Relaxed structures: P63/mmc Ru(0001) on C2/c ZnSiO3(100)

8 cells of Ru(0001) on 1 of ZnSiO3(100), with [11-20] along [001]; the film is strained by −2.1% and −2.6% in the plane and +1.2% along its normal. The learned potential PET-MAD placed the film on the substrate, for up to three pairs of terminations. DFT then relaxed up to 6 Å on each side of the interface, with the rest of the substrate held and the rest of the film rigid, and the same atoms of each slab alone.

The interface (O48Ru48Si16Zn16), relaxed in r2SCAN+rVV10:
128
Lattice="5.2836 0 0 0 9.1084 0 0 0 43.2" pbc="T T F"
Zn 5.172 0.915 6.745
O 3.457 6.562 7.037
O 0.855 2.437 7.076
Zn 0.038 6.565 7.077
O 3.376 0.818 7.22
O 1.326 5.003 7.322
O 0.697 8.326 7.276
O 4.047 4.088 7.362
Si 0.297 3.71 7.803
Si 2.955 5.248 7.776
Si 3.31 0.793 8.801
Si 0.705 8.4 8.915
O 4.833 0.364 9.369
O 0.362 3.775 9.441
O 2.956 5.303 9.417
O 2.199 8.814 9.381
O 0.28 6.927 9.473
O 2.929 2.171 9.565
Zn 3.976 6.663 10.545
Zn 1.35 2.385 10.574
Zn 3.999 3.555 10.576
Zn 1.368 5.464 10.614
O 5.099 2.204 11.692
O 2.351 3.783 11.709
O 4.993 5.326 11.709
O 2.457 6.904 11.692
O 3.324 0.255 11.879
O 0.682 8.853 11.879
Si 4.79 0.774 12.372
Si 2.149 8.335 12.372
Si 2.346 3.781 13.34
Si 4.987 5.328 13.34
O 3.812 4.299 13.833
O 1.171 4.809 13.833
O 4.785 0.771 14.003
O 2.037 2.35 14.02
O 4.679 6.758 14.02
O 2.143 8.337 14.003
Zn 3.119 0.946 15.123
Zn 0.477 2.155 15.123
Zn 3.119 6.954 15.123
Zn 0.477 8.162 15.123
O 1.452 0.771 16.242
O 4.2 2.35 16.226
O 1.559 6.758 16.226
O 4.094 8.337 16.242
O 2.425 4.299 16.413
O 5.067 4.809 16.413
Si 3.892 3.781 16.905
Si 1.25 5.328 16.905
Si 1.447 0.774 17.873
Si 4.089 8.335 17.873
O 2.913 0.255 18.366
O 0.272 8.853 18.366
O 1.116 2.207 18.546
O 3.889 3.823 18.546
O 1.273 5.284 18.535
O 3.787 6.893 18.553
Zn 2.181 3.607 19.602
Zn 4.881 2.44 19.688
Zn 4.853 5.477 19.687
Zn 2.277 6.638 19.684
O 0.651 6.88 20.611
O 3.256 2.231 20.66
O 1.526 0.208 20.754
O 0.549 3.913 20.796
O 4.147 8.855 20.786
O 3.228 5.373 21.022
Si 2.963 0.776 21.282
Si 0.335 8.313 21.251
Si 0.538 3.609 22.409
O 0.349 2.063 22.623
Si 3.193 5.157 22.632
O 2.918 0.699 22.895
O 0.309 8.204 22.863
O 1.925 4.204 23.102
O 4.588 4.434 23.154
O 3.043 6.483 23.552
Zn 3.794 8.266 23.642
Zn 1.088 0.719 23.703
Ru 4.681 4.261 25.749
Ru 3.334 6.544 25.728
Ru 3.36 1.966 25.836
Ru 2.009 4.25 25.761
Ru 0.715 6.573 25.833
Ru 0.706 1.976 25.889
Ru 2.048 8.829 25.897
Ru 4.718 8.848 25.917
Ru 2.038 1.244 27.926
Ru 0.712 3.543 27.889
Ru 3.357 3.531 27.871
Ru 2.039 5.785 27.878
Ru 4.676 5.793 27.861
Ru 4.68 1.253 27.952
Ru 0.732 8.054 27.957
Ru 3.374 8.054 27.953
Ru 0.719 1.997 30.072
Ru 3.357 1.998 30.066
Ru 2.04 4.268 30.061
Ru 4.677 4.267 30.059
Ru 0.718 6.526 30.058
Ru 3.36 6.53 30.068
Ru 2.042 8.821 30.078
Ru 4.684 8.82 30.076
Ru 2.039 1.24 32.238
Ru 4.681 1.24 32.238
Ru 0.718 3.517 32.238
Ru 3.36 3.517 32.238
Ru 2.039 5.794 32.238
Ru 4.681 5.794 32.238
Ru 0.718 8.071 32.238
Ru 3.36 8.071 32.238
Ru 0.718 1.996 34.406
Ru 3.359 1.996 34.406
Ru 2.039 4.273 34.406
Ru 4.68 4.273 34.406
Ru 0.718 6.55 34.406
Ru 3.359 6.55 34.406
Ru 2.039 8.827 34.406
Ru 4.68 8.827 34.406
Ru 2.04 1.24 36.489
Ru 4.681 1.24 36.489
Ru 0.719 3.517 36.489
Ru 3.36 3.517 36.489
Ru 2.04 5.794 36.489
Ru 4.681 5.794 36.489
Ru 0.719 8.071 36.489
Ru 3.36 8.071 36.489

The strained slab of P63/mmc Ru(0001) alone (Ru48), relaxed in r2SCAN+rVV10:
48
Lattice="5.2836 0 0 0 9.1084 0 0 0 24" pbc="T T F"
Ru 0.71 1.917 6.659
Ru 3.352 1.917 6.659
Ru 2.031 4.194 6.659
Ru 4.673 4.194 6.659
Ru 0.71 6.471 6.659
Ru 3.352 6.471 6.659
Ru 2.031 8.748 6.659
Ru 4.673 8.748 6.659
Ru 2.031 1.165 8.748
Ru 4.673 1.165 8.748
Ru 0.71 3.442 8.748
Ru 3.352 3.442 8.748
Ru 2.031 5.719 8.748
Ru 4.673 5.719 8.748
Ru 0.71 7.996 8.748
Ru 3.352 7.996 8.748
Ru 0.71 1.914 10.896
Ru 3.352 1.914 10.896
Ru 2.031 4.191 10.896
Ru 4.673 4.191 10.896
Ru 0.71 6.468 10.896
Ru 3.352 6.468 10.896
Ru 2.031 8.745 10.896
Ru 4.673 8.745 10.896
Ru 2.031 1.164 13.071
Ru 4.673 1.164 13.071
Ru 0.71 3.441 13.071
Ru 3.352 3.441 13.071
Ru 2.031 5.719 13.071
Ru 4.673 5.719 13.071
Ru 0.71 7.996 13.071
Ru 3.352 7.996 13.071
Ru 0.71 1.92 15.238
Ru 3.352 1.92 15.238
Ru 2.031 4.197 15.238
Ru 4.673 4.197 15.238
Ru 0.71 6.475 15.238
Ru 3.352 6.475 15.238
Ru 2.031 8.752 15.238
Ru 4.673 8.752 15.238
Ru 2.032 1.164 17.322
Ru 4.674 1.164 17.322
Ru 0.711 3.441 17.322
Ru 3.353 3.441 17.322
Ru 2.032 5.719 17.322
Ru 4.674 5.719 17.322
Ru 0.711 7.996 17.322
Ru 3.353 7.996 17.322
